Relaxed structures from a DFT study of these cases:
- an In dangling bond (backed by two As and one O) with added F near the interface of HfO2 on In-terminated InAs(001)
- an In dangling bond (backed by two As and one O) near the interface of HfO2 on In-terminated InAs(001)

They can include metastable forms and reference structures, such as a clean host or a free molecule. Learned potentials proposed many of the starting structures, and made any amorphous part.

A periodic cell (As40FH2Hf42In48O95, charge +1), relaxed in HSE06:
228
Lattice="12.2171 0 0 0 12.2171 0 -0.5656 0.4822 28.2393" pbc="T T T"
O 0.898 0.738 0.04
In 12.045 2.754 0.233
In 5.904 3.28 0.204
In 8.624 6.884 0.399
In 9.308 11.852 0.437
In 2.876 0.118 0.721
In 2.768 6.521 0.753
As 10.669 7.961 1.61
As 1.237 4.611 1.702
As 7.385 4.893 1.71
As 10.389 1.568 1.818
As 4.568 8.011 1.835
As 7.37 10.765 1.795
As 4.583 1.676 1.921
As 1.328 10.697 2.034
In 2.914 3.228 3.245
In 8.848 3.219 3.197
In 11.918 6.206 3.156
In 9.036 9.265 3.249
In 5.984 0.101 3.424
In 12.007 0.123 3.365
In 5.919 6.334 3.362
In 2.962 9.282 3.455
As 10.489 4.615 4.711
As 1.356 7.64 4.744
As 1.378 1.686 4.801
As 4.371 4.771 4.834
As 7.466 1.701 4.889
As 7.511 7.812 4.875
As 10.447 10.827 4.88
As 4.454 10.832 4.974
In 8.942 6.074 6.21
In -0.05 9.319 6.188
In 12.051 3.182 6.314
In 2.859 0.172 6.375
In 8.98 0.168 6.427
In 5.889 3.233 6.355
In 2.838 6.234 6.391
In 5.975 9.289 6.46
As 10.838 7.426 7.541
As 10.529 1.699 7.892
As 4.3 1.776 7.898
As 1.26 4.765 7.924
As 7.403 4.769 7.899
As 4.363 7.783 7.905
As 1.354 10.802 7.869
As 7.376 10.941 7.992
F 9.501 8.511 8.241
In 5.779 0.25 9.421
In 8.978 3.247 9.352
In 5.856 6.284 9.445
In 12.013 12.316 9.364
In 2.794 3.265 9.466
In 2.881 9.318 9.453
In -0.154 6.262 9.607
In 8.608 9.632 9.899
As 7.434 1.736 10.826
As 1.249 1.67 10.903
As 4.287 4.837 11.007
As 10.371 4.806 10.986
As 4.398 10.831 10.982
As 10.657 10.752 11.03
As 7.303 7.745 11.133
As 1.337 7.875 11.071
In 8.928 12.317 12.248
In 5.967 3.319 12.332
In 11.91 3.201 12.389
In 2.801 12.372 12.388
In 2.782 6.344 12.657
In 8.908 6.289 12.662
In 5.883 9.374 12.682
In -0.029 9.354 12.823
As 4.485 1.677 13.675
As 10.215 1.725 13.766
As 1.238 4.593 14.007
As 7.718 10.796 13.956
As 7.317 4.697 14.143
As 10.575 7.655 14.197
As 4.248 7.955 14.215
As 1.496 11.08 14.251
In 5.994 12.362 15.128
In 3.087 3.176 15.237
In 11.799 0.435 15.325
In 8.509 2.745 15.525
In 11.533 5.532 15.522
In 5.58 6.104 15.503
In 9.442 9.406 15.788
In 3.217 9.744 15.969
O 11.07 10.8 16.041
O 10.079 4.144 16.123
O 3.907 4.914 16.06
O 5.127 10.831 16.223
O 6.678 1.708 16.435
O 2.691 1.73 16.594
O -0.161 1.984 16.794
H 8.144 9.327 16.91
O 9.407 1.722 17.193
O 1.565 9.273 17.312
O 5.619 6.338 17.64
O 10.87 8.375 17.557
O 11.786 5.383 17.682
O 8.433 6.551 17.653
Hf -0.262 10.134 17.748
Hf 10.704 3.235 17.831
O 4.124 9.069 17.812
Hf 1.447 1.703 18.03
Hf 3.863 5.303 18.074
Hf 5.677 10.375 18.181
Hf 5.84 1.83 18.281
O 4.692 3.372 18.305
O 0.785 11.949 18.296
Hf 10.235 6.727 18.498
O 7.532 11.405 18.525
O 4.913 12.3 18.493
O 2.277 3.932 18.553
O 10.111 10.903 18.605
O 2.292 6.551 18.689
Hf 9.074 0.506 18.805
Hf 7.08 6.817 18.996
O 6.906 8.894 18.996
O 9.746 4.603 19.142
Hf 2.578 8.687 19.09
O 0.107 3.099 19.197
O 7.557 2.041 19.265
Hf 0.77 5.173 19.441
O 10.029 2.134 19.643
O 2.603 1.311 19.673
O 0.462 9.62 19.674
Hf 8.633 9.972 19.726
O 2.895 10.606 19.756
O 9.017 7.788 19.857
O 4.354 5.135 20.044
O 11.752 6.873 19.963
O 7.237 5.086 20.076
Hf 3.478 3.233 20.226
O 4.327 7.929 20.186
O 5.334 10.469 20.237
Hf 8.467 3.515 20.322
O 5.053 1.905 20.415
Hf 1.218 11.503 20.411
Hf 4.234 12.141 20.456
O 11.731 12.532 20.58
O 9.002 11.854 20.736
O 2.138 4.914 20.986
Hf 11.534 2.383 21.106
O 1.831 7.863 21.102
O 10.217 9.539 21.235
Hf -0.066 8.424 21.266
O -0.292 4.546 21.388
Hf 3.458 6.521 21.416
O 6.875 7.314 21.464
Hf 5.611 8.917 21.493
O 7.669 9.772 21.692
O 1.217 2.531 21.838
O 2.64 12.183 21.819
O 5.797 12.36 21.903
O 9.724 3.247 21.983
O 6.97 3.301 22.021
O 8.875 5.861 22.039
Hf 8.87 7.96 22.007
Hf 10.567 11.516 22.085
O 0.393 10.453 22.163
O 3.727 2.911 22.265
Hf 6.898 5.317 22.327
O 4.995 5.623 22.516
Hf 5.51 1.972 22.594
O 10.853 7.452 22.645
O 11.168 1.172 22.703
Hf 10.556 5.1 22.806
O 4.224 8.067 22.773
Hf 1.412 4.472 22.878
Hf 2.323 1.465 23.221
O 5.58 10.113 23.224
Hf 7.143 11.417 23.162
O 2.724 5.893 23.306
O 9.03 12.253 23.416
O 0.078 5.637 23.826
Hf 9.838 1.946 23.988
O 8.603 8.06 23.967
O 10.846 10.631 24.048
O 4.086 1.066 24.092
O 6.699 1.071 24.082
O 11.087 3.518 24.124
O 1.019 0.43 24.349
O 1.887 3.172 24.317
O 6.871 5.346 24.34
Hf 4.514 6.159 24.424
Hf 0.727 10.6 24.376
Hf 4.264 9.261 24.551
O 9.83 5.742 24.678
O 0.38 8.595 24.7
O 2.747 10.59 24.706
Hf 10.591 7.83 24.796
O 8.387 3.02 24.897
O 7.749 10.534 24.955
O 5.755 7.823 25.057
O 3.186 7.662 25.255
O 4.132 4.556 25.418
O 10.638 0.944 25.526
Hf 9.605 11.199 25.647
Hf 11.584 4.816 25.71
Hf 7.481 8.578 25.712
Hf 8.255 4.873 25.876
Hf 7.008 1.817 25.952
O 9.691 9.129 26.027
Hf 3.911 12.255 25.992
Hf 1.346 7.378 26.1
O 5.04 10.438 26.053
O 1.372 5.347 26.18
O 11.532 6.825 26.241
Hf 0.347 1.009 26.29
Hf 2.541 3.68 26.285
O 0.248 11.117 26.326
O 2.431 1.448 26.49
O 0.269 3.129 26.568
O 8.091 6.753 26.617
O 8.222 0.478 26.651
O 5.287 1.249 26.681
O 6.906 3.635 26.968
O 10.039 4.342 26.964
H 2.901 6.717 27.402
O 6.935 8.903 27.655
O 10.101 11.155 27.66
O 1.009 8.444 27.755
O 3.517 11.497 27.86
O 3.39 4.059 27.983
In -0.37 10.035 28.172
In 5.194 10.111 28.197

A periodic cell (As40FH2Hf42In48O95, charge -1), relaxed in HSE06:
228
Lattice="12.2171 0 0 0 12.2171 0 -0.5656 0.4822 28.2393" pbc="T T T"
O 0.942 0.737 0.047
In 5.906 3.27 0.242
In 12.125 2.737 0.296
In 8.613 6.884 0.412
In 9.31 11.906 0.453
In 2.873 0.079 0.8
In 2.738 6.552 0.78
As 10.664 7.955 1.615
As 7.386 4.896 1.72
As 1.23 4.636 1.753
As 7.367 10.802 1.781
As 10.397 1.618 1.852
As 4.528 8.037 1.867
As 4.571 1.675 1.951
As 1.301 10.674 2.071
In 11.885 6.217 3.234
In 9.029 9.289 3.245
In 2.911 3.237 3.295
In 8.893 3.312 3.288
In 11.999 0.132 3.401
In 5.901 6.336 3.364
In 5.964 0.088 3.46
In 2.934 9.291 3.548
As 1.361 1.705 4.83
As 1.283 7.676 4.817
As 7.5 7.821 4.813
As 7.466 1.721 4.862
As 4.36 4.789 4.864
As 10.421 4.765 4.869
As 10.443 10.833 4.887
As 4.476 10.811 5.03
In 12.025 3.23 6.333
In 12.047 9.286 6.338
In 2.865 0.171 6.385
In 8.976 0.2 6.41
In 5.882 3.21 6.364
In 2.781 6.237 6.422
In 8.894 6.335 6.474
In 6.061 9.227 6.545
As 4.33 1.735 7.921
As 10.558 1.679 7.897
As 7.411 4.688 7.899
As 4.306 7.779 7.9
As 10.575 7.777 7.907
As 1.353 10.817 7.875
As 1.276 4.728 7.963
F 7.433 7.818 8.016
As 7.478 10.933 7.976
In 5.861 0.197 9.41
In 9.001 3.215 9.359
In 5.994 6.383 9.355
In 8.876 9.156 9.378
In 12.01 12.278 9.407
In 2.845 3.263 9.49
In -0.188 6.308 9.508
In 2.856 9.304 9.451
As 7.454 1.717 10.846
As 1.273 1.659 10.902
As 10.595 10.636 10.926
As 10.409 4.798 10.967
As 4.356 4.881 10.957
As 4.426 10.805 10.963
As 1.339 7.836 11.064
As 7.413 7.759 11.122
In 8.973 12.24 12.157
In 5.972 3.332 12.304
In 11.925 3.19 12.374
In 2.826 12.347 12.366
In 2.819 6.316 12.614
In 8.937 6.268 12.644
In 5.941 9.334 12.618
In -0.046 9.369 12.731
As 4.485 1.684 13.656
As 10.228 1.672 13.724
As 7.695 10.838 13.923
As 1.237 4.603 14
As 7.336 4.677 14.141
As 10.584 7.674 14.186
As 4.283 7.944 14.188
As 1.509 11.049 14.224
In 5.974 12.376 15.122
In 3.072 3.172 15.214
In 11.831 0.421 15.293
In 8.54 2.726 15.483
In 11.532 5.555 15.51
In 5.589 6.085 15.486
In 9.37 9.506 15.632
In 3.227 9.723 15.939
O 11.059 10.804 16.035
O 10.102 4.133 16.109
O 3.915 4.898 16.062
O 5.137 10.83 16.225
O 6.674 1.694 16.445
O 2.697 1.734 16.596
O -0.162 1.968 16.795
H 8.263 9.307 16.938
O 9.4 1.727 17.19
O 1.571 9.276 17.308
O 5.622 6.332 17.639
O 10.928 8.35 17.611
O 11.786 5.377 17.688
O 8.438 6.54 17.66
Hf -0.281 10.11 17.727
Hf 10.709 3.23 17.817
O 4.124 9.067 17.808
Hf 1.448 1.694 18.025
Hf 3.866 5.299 18.065
Hf 5.673 10.373 18.176
Hf 5.841 1.824 18.275
O 4.697 3.371 18.315
O 0.793 11.947 18.307
Hf 10.242 6.725 18.503
O 7.532 11.402 18.521
O 4.91 12.297 18.497
O 2.279 3.932 18.552
O 10.117 10.908 18.609
O 2.294 6.55 18.689
Hf 9.074 0.505 18.796
Hf 7.082 6.815 18.989
O 6.909 8.892 18.983
O 9.745 4.588 19.141
Hf 2.573 8.69 19.077
O 0.107 3.095 19.197
O 7.553 2.033 19.269
Hf 0.769 5.167 19.435
O 10.029 2.124 19.643
O 2.608 1.315 19.672
O 0.464 9.619 19.671
Hf 8.637 9.969 19.714
O 2.899 10.6 19.762
O 9.015 7.789 19.861
O 4.352 5.137 20.041
O 11.751 6.856 19.982
O 7.239 5.086 20.077
Hf 3.479 3.233 20.223
O 4.327 7.933 20.189
O 5.336 10.467 20.239
Hf 8.466 3.51 20.316
O 5.05 1.901 20.424
Hf 1.212 11.498 20.398
Hf 4.231 12.138 20.458
O 11.731 12.532 20.592
O 9.001 11.852 20.731
O 2.136 4.911 20.983
Hf 11.529 2.386 21.104
O 1.828 7.865 21.102
O 10.213 9.541 21.234
Hf -0.068 8.424 21.262
O -0.295 4.54 21.394
Hf 3.453 6.522 21.409
O 6.871 7.318 21.469
Hf 5.607 8.918 21.498
O 7.664 9.775 21.691
O 1.211 2.527 21.84
O 2.633 12.185 21.817
O 5.793 12.355 21.907
O 6.962 3.301 22.024
O 9.716 3.254 21.98
O 8.871 5.869 22.045
Hf 8.866 7.968 22.009
Hf 10.562 11.518 22.084
O 0.385 10.448 22.167
O 3.72 2.914 22.266
Hf 6.895 5.317 22.327
O 4.99 5.624 22.504
Hf 5.501 1.97 22.593
O 11.152 1.181 22.703
O 10.85 7.46 22.651
Hf 10.551 5.104 22.81
O 4.221 8.065 22.779
Hf 1.408 4.474 22.876
Hf 2.315 1.463 23.224
O 5.576 10.111 23.234
Hf 7.138 11.417 23.171
O 2.72 5.896 23.299
O 9.022 12.256 23.412
O 0.073 5.633 23.83
Hf 9.826 1.947 23.994
O 8.598 8.077 23.97
O 4.083 1.062 24.083
O 6.694 1.072 24.083
O 11.068 3.523 24.132
O 10.834 10.633 24.051
O 1.001 0.427 24.341
O 1.871 3.173 24.313
O 6.846 5.36 24.335
Hf 4.519 6.162 24.415
Hf 0.711 10.599 24.381
Hf 4.255 9.262 24.562
O 9.82 5.755 24.672
O 0.373 8.594 24.706
O 2.735 10.591 24.709
Hf 10.582 7.836 24.801
O 8.369 3.031 24.884
O 7.744 10.545 24.97
O 5.749 7.83 25.063
O 3.179 7.658 25.259
O 4.119 4.556 25.396
O 10.638 0.949 25.526
Hf 11.562 4.815 25.723
Hf 7.472 8.585 25.725
Hf 9.603 11.209 25.664
Hf 8.251 4.877 25.889
Hf 6.999 1.828 25.952
O 9.688 9.139 26.038
Hf 3.898 12.258 26.001
Hf 1.339 7.373 26.109
O 5.022 10.434 26.067
O 1.358 5.342 26.189
O 11.523 6.826 26.243
Hf 0.354 1.008 26.295
Hf 2.54 3.683 26.279
O 0.228 11.119 26.329
O 2.424 1.464 26.438
O 0.245 3.128 26.584
O 8.084 6.763 26.615
O 8.226 0.503 26.65
O 5.282 1.245 26.678
O 10.003 4.363 26.946
O 6.896 3.639 26.968
H 2.871 6.718 27.426
O 0.994 8.454 27.75
O 6.92 8.901 27.661
O 10.091 11.183 27.674
O 3.495 11.512 27.862
O 3.405 4.049 27.965
In -0.401 10.028 28.201
In 5.181 10.117 28.224

A periodic cell (As40FH2Hf42In48O95, net moment 1 μB), relaxed in HSE06:
228
Lattice="12.2171 0 0 0 12.2171 0 -0.5656 0.4822 28.2393" pbc="T T T"
O 0.907 0.737 0.041
In 12.057 2.752 0.24
In 5.902 3.279 0.206
In 8.623 6.884 0.399
In 9.309 11.857 0.433
In 2.878 0.111 0.732
In 2.771 6.519 0.75
As 10.671 7.962 1.598
As 1.24 4.613 1.698
As 7.382 4.898 1.701
As 10.39 1.571 1.812
As 4.568 8.012 1.828
As 7.372 10.77 1.784
As 4.586 1.675 1.917
As 1.323 10.691 2.029
In 2.917 3.228 3.244
In 8.847 3.225 3.189
In 11.921 6.21 3.15
In 9.038 9.269 3.239
In 5.988 0.102 3.422
In 12.007 0.124 3.363
In 5.92 6.337 3.36
In 2.959 9.279 3.452
As 10.492 4.62 4.696
As 1.354 7.638 4.739
As 1.38 1.687 4.789
As 4.372 4.775 4.826
As 7.468 1.709 4.874
As 7.515 7.816 4.861
As 10.446 10.83 4.87
As 4.45 10.833 4.958
In 8.947 6.079 6.2
In -0.051 9.322 6.183
In 12.055 3.187 6.304
In 2.86 0.172 6.367
In 8.979 0.176 6.416
In 5.893 3.237 6.35
In 2.84 6.235 6.391
In 5.973 9.293 6.445
As 10.836 7.431 7.537
As 10.532 1.706 7.875
As 4.304 1.775 7.884
As 1.266 4.761 7.914
As 7.409 4.775 7.885
As 4.368 7.787 7.895
As 1.356 10.804 7.858
As 7.371 10.948 7.964
F 9.499 8.507 8.248
In 8.984 3.255 9.343
In 5.784 0.251 9.413
In 5.859 6.284 9.44
In 2.878 9.316 9.447
In 12.011 12.319 9.355
In 2.801 3.262 9.464
In -0.145 6.261 9.603
In 8.591 9.657 9.894
As 7.437 1.744 10.812
As 1.249 1.671 10.896
As 4.294 4.835 10.998
As 10.375 4.81 10.981
As 10.663 10.748 11.012
As 4.397 10.835 10.975
As 7.309 7.747 11.123
As 1.339 7.877 11.069
In 8.959 12.338 12.213
In 5.983 3.334 12.327
In 11.917 3.208 12.387
In 2.799 12.373 12.388
In 2.785 6.34 12.65
In 8.916 6.297 12.664
In 5.869 9.354 12.665
In -0.027 9.361 12.823
As 4.484 1.693 13.662
As 10.223 1.728 13.77
As 7.691 10.838 13.907
As 1.225 4.609 14.016
As 7.326 4.698 14.151
As 10.569 7.676 14.209
As 4.243 7.956 14.224
As 1.508 11.08 14.263
In 5.977 12.381 15.131
In 3.07 3.177 15.228
In 11.817 0.44 15.322
In 8.505 2.734 15.528
In 11.506 5.537 15.532
In 5.576 6.099 15.501
In 9.367 9.517 15.658
In 3.224 9.756 15.97
O 11.051 10.814 16.046
O 10.061 4.138 16.146
O 3.904 4.907 16.07
O 5.159 10.831 16.232
O 6.67 1.703 16.455
O 2.699 1.732 16.599
O -0.159 1.993 16.8
H 8.224 9.331 16.933
O 9.41 1.706 17.204
O 1.564 9.274 17.32
O 10.911 8.354 17.607
O 11.78 5.368 17.702
O 5.615 6.335 17.65
O 8.433 6.539 17.667
Hf -0.284 10.109 17.738
Hf 10.701 3.227 17.84
O 4.124 9.076 17.818
Hf 1.449 1.699 18.03
Hf 3.861 5.299 18.076
Hf 5.682 10.373 18.184
Hf 5.837 1.827 18.292
O 4.69 3.37 18.32
O 0.788 11.952 18.305
Hf 10.237 6.723 18.509
O 7.535 11.399 18.537
O 4.912 12.296 18.502
O 2.275 3.929 18.561
O 10.117 10.904 18.624
O 2.29 6.548 18.697
Hf 9.077 0.501 18.815
Hf 7.078 6.81 18.999
O 6.909 8.888 18.998
Hf 2.573 8.687 19.086
O 0.106 3.09 19.21
O 9.743 4.591 19.16
O 7.555 2.035 19.277
Hf 0.766 5.165 19.445
O 2.604 1.308 19.677
O 10.026 2.126 19.657
O 0.461 9.622 19.678
Hf 8.637 9.964 19.726
O 2.897 10.599 19.767
O 9.017 7.784 19.867
O 11.752 6.86 19.983
O 4.35 5.132 20.052
O 7.232 5.08 20.085
Hf 3.474 3.231 20.232
O 4.329 7.925 20.189
O 5.336 10.466 20.244
Hf 8.465 3.509 20.331
O 5.048 1.901 20.427
Hf 1.214 11.504 20.397
Hf 4.231 12.134 20.462
O 11.725 12.529 20.59
O 8.996 11.847 20.753
O 2.136 4.912 20.993
Hf 11.533 2.38 21.112
O 1.831 7.865 21.106
O 10.217 9.536 21.243
Hf -0.065 8.423 21.266
O -0.293 4.538 21.398
Hf 3.454 6.521 21.416
O 6.874 7.31 21.47
Hf 5.61 8.912 21.494
O 7.669 9.765 21.695
O 1.218 2.528 21.842
O 2.636 12.183 21.821
O 5.798 12.355 21.905
O 9.721 3.243 21.994
O 6.966 3.298 22.03
O 8.873 5.857 22.046
Hf 8.87 7.957 22.009
Hf 10.569 11.512 22.089
O 0.391 10.452 22.168
O 3.725 2.913 22.273
Hf 6.895 5.315 22.329
O 4.992 5.624 22.518
Hf 5.506 1.968 22.596
O 11.169 1.17 22.712
O 10.852 7.45 22.651
Hf 10.556 5.099 22.811
O 4.222 8.067 22.776
Hf 1.411 4.47 22.882
Hf 2.322 1.461 23.222
O 5.582 10.111 23.226
Hf 7.148 11.413 23.154
O 2.722 5.893 23.31
O 9.033 12.25 23.429
O 0.077 5.636 23.831
Hf 9.838 1.945 23.992
O 8.602 8.057 23.971
O 4.086 1.062 24.09
O 6.701 1.069 24.08
O 11.088 3.518 24.13
O 10.846 10.626 24.052
O 1.019 0.427 24.35
O 1.885 3.169 24.319
O 6.867 5.346 24.343
Hf 4.513 6.158 24.425
Hf 0.727 10.597 24.373
Hf 4.265 9.261 24.551
O 9.829 5.741 24.681
O 0.38 8.593 24.7
O 2.748 10.589 24.705
Hf 10.59 7.829 24.798
O 8.386 3.021 24.896
O 7.748 10.531 24.953
O 5.754 7.822 25.059
O 3.185 7.662 25.256
O 4.129 4.553 25.417
O 10.64 0.944 25.531
Hf 9.603 11.199 25.644
Hf 11.581 4.815 25.715
Hf 7.481 8.578 25.712
Hf 7.006 1.817 25.948
Hf 8.253 4.872 25.879
O 9.689 9.129 26.028
Hf 3.909 12.253 25.992
Hf 1.346 7.375 26.099
O 5.04 10.437 26.053
O 1.369 5.345 26.181
O 11.531 6.825 26.243
Hf 0.35 1.004 26.292
Hf 2.539 3.677 26.285
O 0.251 11.114 26.325
O 2.431 1.45 26.483
O 8.221 0.479 26.645
O 0.267 3.127 26.569
O 8.09 6.753 26.615
O 5.286 1.246 26.678
O 6.904 3.634 26.966
O 10.034 4.343 26.964
H 2.902 6.713 27.397
O 6.936 8.903 27.654
O 10.102 11.159 27.655
O 1.012 8.443 27.75
O 3.513 11.497 27.858
O 3.389 4.06 27.981
In -0.374 10.03 28.17
In 5.194 10.111 28.199
